Relaxed crystal structures

LiAl2SbTe2 (I-4m2), relaxed in r2SCAN+D4:
{"group": "I-4m2", "cell": {"a": 4.299, "c": 19.093}, "sites": [["Sb", "2a", 0, 0, 0], ["Al", "4f", 0, 0.5, 0.0811], ["Te", "4e", 0, 0, 0.3376], ["Li", "2d", 0, 0.5, 0.75]]}

FrAl2SbTe2 (P-4m2), relaxed in r2SCAN+D4:
{"group": "P-4m2", "cell": {"a": 4.325, "c": 11.15}, "sites": [["Sb", "1a", 0, 0, 0], ["Al", "2g", 0, 0.5, 0.138], ["Te", "2f", 0.5, 0.5, 0.2773], ["Fr", "1d", 0, 0, 0.5]]}

FrAc2SbTe2 (P-3m1), relaxed in r2SCAN+D4:
{"group": "P-3m1", "cell": {"a": 4.835, "c": 13.025}, "sites": [["Sb", "1a", 0, 0, 0], ["Ac", "2d", "1/3", "2/3", 0.1499], ["Te", "2d", "1/3", "2/3", 0.7102], ["Fr", "1b", 0, 0, 0.5]]}

FrAc2SbTe2 (P63/mmc), relaxed in r2SCAN+D4:
{"group": "P6_3/mmc", "cell": {"a": 4.803, "c": 26.573}, "sites": [["Fr", "2a", 0, 0, 0], ["Sb", "2b", 0, 0, 0.25], ["Te", "4f", "1/3", "2/3", 0.1034], ["Ac", "4f", "1/3", "2/3", 0.6725]]}

FrLi2Al6Sb3Te6 (P-4m2), relaxed in r2SCAN+D4:
{"group": "P-4m2", "cell": {"a": 4.309, "c": 30.251}, "sites": [["Sb", "1a", 0, 0, 0], ["Al", "2g", 0, 0.5, 0.0511], ["Te", "2f", 0.5, 0.5, 0.1023], ["Li", "2g", 0, 0.5, 0.8426], ["Te", "2e", 0, 0, 0.2125], ["Al", "2g", 0, 0.5, 0.2638], ["Sb", "2f", 0.5, 0.5, 0.3149], ["Al", "2g", 0, 0.5, 0.634], ["Te", "2e", 0, 0, 0.4175], ["Fr", "1c", 0.5, 0.5, 0.5]]}

FrLi2Al6Sb3Te6 (P-4m2), relaxed in r2SCAN:
{"group": "P-4m2", "cell": {"a": 4.326, "c": 30.4}, "sites": [["Sb", "1a", 0, 0, 0], ["Al", "2g", 0, 0.5, 0.0509], ["Te", "2f", 0.5, 0.5, 0.1019], ["Li", "2g", 0, 0.5, 0.8425], ["Te", "2e", 0, 0, 0.2131], ["Al", "2g", 0, 0.5, 0.2641], ["Sb", "2f", 0.5, 0.5, 0.315], ["Al", "2g", 0, 0.5, 0.6341], ["Te", "2e", 0, 0, 0.4172], ["Fr", "1c", 0.5, 0.5, 0.5]]}

FrLi3Al8Sb4Te8 (I-4m2), relaxed in r2SCAN+D4:
{"group": "I-4m2", "cell": {"a": 4.307, "c": 79.544}, "sites": [["Li", "2a", 0, 0, 0], ["Te", "4f", 0, 0.5, 0.021], ["Al", "4e", 0, 0, 0.4596], ["Sb", "4f", 0, 0.5, 0.9401], ["Al", "4e", 0, 0, 0.0793], ["Te", "4f", 0, 0.5, 0.0988], ["Li", "4e", 0, 0, 0.3802], ["Te", "4f", 0, 0.5, 0.8593], ["Al", "4e", 0, 0, 0.1602], ["Sb", "4f", 0, 0.5, 0.1796], ["Al", "4e", 0, 0, 0.3009], ["Te", "4f", 0, 0.5, 0.7814], ["Fr", "2c", 0, 0.5, 0.25]]}

FrLi3Al8Sb4Te8 (P1), relaxed in r2SCAN+D4:
{"group": "P1", "cell": {"a": 6.208, "b": 6.174, "c": 38.561, "alpha": 90.03, "beta": 94.62, "gamma": 90}, "sites": [["Fr", "1a", 0.2495, 0.2496, 0.0002], ["Fr", "1a", 0.7499, 0.7509, 0.0002], ["Te", "1a", 0.2824, 0.7482, 0.0641], ["Te", "1a", 0.7813, 0.2517, 0.0643], ["Al", "1a", 0.0514, -0.0004, 0.1037], ["Al", "1a", 0.5515, 0.5002, 0.1046], ["Sb", "1a", 0.3208, 0.2462, 0.1437], ["Sb", "1a", 0.8229, 0.7528, 0.1437], ["Al", "1a", 0.5827, -0.0097, 0.1839], ["Al", "1a", 0.1009, 0.5086, 0.1828], ["Sb", "1a", 0.3485, 0.7586, 0.2249], ["Te", "1a", 0.8601, 0.2565, 0.2224], ["Li", "1a", 0.127, 0.0115, 0.2658], ["Al", "1a", 0.6236, 0.5108, 0.2616], ["Te", "1a", 0.4214, 0.2554, 0.3027], ["Te", "1a", 0.8937, 0.743, 0.3025], ["Li", "1a", 0.1769, 0.4988, 0.3426], ["Al", "1a", 0.6756, -0.0026, 0.3414], ["Te", "1a", 0.446, 0.7633, 0.3814], ["Te", "1a", 0.9444, 0.2346, 0.3812], ["Li", "1a", 0.7154, 0.4991, 0.4209], ["Al", "1a", 0.2149, -0.0003, 0.4209], ["Te", "1a", 0.471, 0.2499, 0.4604], ["Te", "1a", 0.9981, 0.7499, 0.4604], ["Li", "1a", 0.755, 0.0008, 0.4999], ["Al", "1a", 0.2545, 0.5002, 0.4999], ["Te", "1a", 0.5249, 0.7366, 0.5394], ["Te", "1a", 0.0237, 0.2652, 0.5396], ["Li", "1a", 0.2948, 0.0011, 0.5782], ["Al", "1a", 0.7946, 0.5025, 0.5793], ["Te", "1a", 0.5792, 0.2446, 0.6181], ["Te", "1a", 0.0517, 0.7568, 0.6183], ["Li", "1a", 0.3218, 0.4883, 0.6551], ["Al", "1a", 0.8226, -0.0108, 0.6592], ["Sb", "1a", 0.5843, 0.7413, 0.6959], ["Te", "1a", 0.0982, 0.2432, 0.6984], ["Al", "1a", 0.379, -0.0088, 0.738], ["Al", "1a", 0.8593, 0.5099, 0.7369], ["Sb", "1a", 0.6378, 0.2538, 0.7771], ["Sb", "1a", 0.1401, 0.7469, 0.7771], ["Al", "1a", 0.9079, -0.0004, 0.8164], ["Al", "1a", 0.4086, 0.5002, 0.8174], ["Sb", "1a", 0.6787, 0.7516, 0.8568], ["Sb", "1a", 0.1773, 0.2489, 0.8566], ["Al", "1a", 0.448, 0.0007, 0.8963], ["Al", "1a", 0.948, 0.5005, 0.8962], ["Te", "1a", 0.718, 0.251, 0.9362], ["Te", "1a", 0.2187, 0.7495, 0.9362]]}
